Relaxed structures: PtSSe on PbI2

In the stack, the two sheets are strained by up to about 3% to share a cell.

The stack (I14Pb7Pt12S12Se12), relaxed in r2SCAN+rVV10:
57
Lattice="12.2867 0 0 -6.1433 10.6406 0 0 0 24.0206" pbc="T T F"
I 5.268 1.011 7.04
I 0.879 2.535 7.041
I 8.778 4.055 7.04
I 4.387 5.574 7.041
I 0.002 7.094 7.042
I -4.388 8.614 7.041
I 3.512 10.133 7.041
Pb 0.002 -0.001 8.883
Pb 7.898 1.522 8.881
Pb 3.512 3.04 8.881
Pb -0.879 4.556 8.878
Pb 7.025 6.079 8.882
Pb 2.636 7.601 8.875
Pb -1.756 9.124 8.879
I 2.632 0.504 10.742
I 10.533 2.026 10.739
I 6.149 3.548 10.741
I 1.767 5.058 10.712
I -2.643 6.578 10.728
I 5.274 8.117 10.731
I 0.869 9.638 10.716
Se 4.411 0.169 14.403
Se 10.546 0.163 14.403
Se 7.48 1.942 14.398
Se 1.33 1.95 14.402
Se -1.737 3.723 14.405
Se 4.4 3.716 14.404
Se 1.326 5.497 14.431
Se 7.476 5.491 14.397
Se -1.728 7.271 14.419
Se 4.398 7.258 14.416
Se -4.807 9.033 14.399
Se 1.339 9.027 14.428
Pt 0.31 0.169 15.791
Pt 6.454 0.171 15.798
Pt 3.38 1.943 15.794
Pt 9.525 1.943 15.792
Pt 0.306 3.716 15.805
Pt 6.453 3.716 15.79
Pt -2.763 5.492 15.796
Pt 3.38 5.487 15.807
Pt 0.309 7.265 15.822
Pt 6.454 7.263 15.795
Pt -2.762 9.041 15.799
Pt 3.384 9.036 15.809
S 2.354 0.173 17.047
S -0.717 1.937 17.05
S 5.428 1.944 17.046
S 8.498 3.717 17.045
S 5.433 5.488 17.049
S -3.788 7.264 17.05
S 8.502 0.176 17.051
S 2.355 3.711 17.056
S -0.724 5.486 17.061
S 2.362 7.261 17.067
S -0.719 9.047 17.061
S 5.436 9.039 17.053
